Relaxed structures: P-43m Cu3NbS4(110) on Pm-3m SrTiO3(110)

1 cell of Cu3NbS4(110) on 2 of SrTiO3(110), with [001] along [1-10]; the film is strained by +1.3% and +1.3% in the plane and −0.7% along its normal. The learned potential PET-MAD placed the film on the substrate, for up to three pairs of terminations. DFT then relaxed up to 6 Å on each side of the interface, with the rest of the substrate held and the rest of the film rigid, and the same atoms of each slab alone.

The interface (15 Cu, 5 Nb, 42 O, 20 S, 14 Sr and 14 Ti atoms), relaxed in r2SCAN+rVV10:
110
Lattice="0 5.5182 0 -7.804 0 0 0 0 51.84" pbc="T T F"
O -5.85 4.438 6.727
O -1.948 4.438 6.727
O -7.802 2.602 7.633
O -3.9 2.602 7.633
Sr -7.802 0.075 7.809
Sr -3.901 0.075 7.809
Ti -5.852 3.034 7.756
Ti -1.95 3.034 7.756
O -5.852 1.203 9.046
O -1.95 1.203 9.046
O -5.854 3.964 9.306
O -1.952 3.964 9.306
Ti -5.851 0.065 10.533
Ti -1.949 0.065 10.533
O -3.902 5.502 10.541
O 0 5.502 10.541
Sr -7.803 2.793 10.579
Sr -3.901 2.793 10.579
O -5.853 1.38 11.926
O -1.951 1.38 11.926
O -5.853 4.139 11.926
O -1.951 4.139 11.926
Sr -3.902 0 13.306
Sr 0 0 13.306
Ti -5.853 2.759 13.306
O -3.902 2.759 13.306
Ti -1.951 2.759 13.306
O 0 2.759 13.306
O -5.853 1.38 14.685
O -1.951 1.38 14.685
O -5.853 4.139 14.685
O -1.951 4.139 14.685
Ti -5.853 0 16.065
O -3.902 0 16.065
Ti -1.951 0 16.065
O 0 0 16.065
Sr -3.902 2.759 16.065
Sr 0 2.759 16.065
O -5.853 1.38 17.444
O -1.951 1.38 17.444
O -5.853 4.139 17.444
O -1.951 4.139 17.444
Sr -3.902 0 18.824
Sr 0 0 18.824
Ti -5.853 2.759 18.824
O -3.902 2.759 18.824
Ti -1.951 2.759 18.824
O 0 2.759 18.824
O -5.854 4.215 20.097
O -1.949 1.361 20.22
O -1.952 4.108 20.197
O -5.855 1.45 20.308
Sr -3.847 2.75 21.544
Sr -0.05 2.752 21.543
Ti -5.85 0.023 21.583
Ti -1.951 0.011 21.598
O -3.904 5.485 21.573
O 0 5.478 21.581
O -5.846 3.856 22.674
O -1.958 4.04 22.928
O -1.954 1.23 23.033
O -5.856 1.05 23.195
O -7.777 2.633 24.239
Ti -5.846 2.88 24.172
O -3.935 2.618 24.253
Ti -1.944 2.801 24.355
Sr -3.845 5.47 24.387
Sr -0.052 5.465 24.367
O -5.856 4.301 25.323
O -1.96 4.067 25.672
S -1.924 1.298 26.302
Cu -5.87 4.489 27.22
Nb -1.957 3.267 27.645
S -3.853 4.598 28.109
S -0.072 4.599 28.124
Cu -1.968 0.373 28.387
S -1.97 2.009 29.831
S -5.872 1.863 29.893
Cu -3.872 3.196 29.859
Cu -0.072 3.196 29.87
Cu -5.873 0.455 31.776
Nb -5.868 3.215 31.771
S -7.751 4.558 31.774
S -3.986 4.551 31.771
S -5.865 1.876 33.654
S -1.962 1.875 33.715
Cu -3.915 3.203 33.685
Cu -0.012 3.198 33.683
Cu -1.971 0.455 35.6
Nb -1.966 3.215 35.595
S -3.849 4.558 35.598
S -0.084 4.551 35.594
S -5.864 1.875 37.539
S -1.963 1.876 37.478
Cu -3.914 3.198 37.507
Cu -0.013 3.203 37.508
Cu -5.873 0.455 39.423
Nb -5.868 3.215 39.419
S -7.751 4.558 39.422
S -3.986 4.551 39.418
S -5.875 1.873 41.297
Cu -0.062 3.15 41.289
S -2.011 1.897 41.389
Cu -3.922 3.255 41.358
S -0.02 4.546 43.134
Cu -1.891 0.444 43.202
S -3.778 4.589 43.243
Nb -1.97 3.204 43.301
Cu -7.633 2.959 44.672
S -1.622 1.754 45.111

The strained slab of P-43m Cu3NbS4(110) alone (15 Cu, 5 Nb and 20 S atoms), relaxed in r2SCAN+rVV10:
40
Lattice="0 5.5182 0 -7.804 0 0 0 0 32" pbc="T T F"
S -1.967 1.662 6.514
Nb -1.964 3.104 8.198
S -3.823 4.521 8.295
S -0.103 4.52 8.292
Cu -1.963 0.392 8.419
Cu -5.866 3.986 8.95
S -1.962 1.877 10.206
S -5.867 1.854 10.265
Cu -3.84 3.21 10.265
Cu -0.088 3.217 10.267
Cu -5.869 0.454 12.158
Nb -5.864 3.214 12.153
S -3.981 4.55 12.152
S -7.747 4.557 12.156
S -5.861 1.875 14.036
S -1.958 1.874 14.097
Cu -3.911 3.202 14.067
Cu -0.008 3.196 14.065
Cu -1.967 0.454 15.981
Nb -1.962 3.214 15.977
S -0.079 4.55 15.976
S -3.845 4.557 15.98
S -5.86 1.874 17.921
S -1.959 1.875 17.86
Cu -3.91 3.196 17.888
Cu -0.009 3.202 17.89
Cu -5.869 0.454 19.805
Nb -5.864 3.214 19.8
S -3.981 4.55 19.8
S -7.747 4.557 19.803
S -5.871 1.872 21.679
Cu -0.058 3.149 21.671
Cu -3.918 3.254 21.739
S -2.007 1.895 21.77
S -0.016 4.545 23.516
Cu -1.887 0.443 23.583
S -3.774 4.588 23.625
Nb -1.966 3.203 23.683
Cu -7.628 2.958 25.053
S -1.618 1.753 25.493
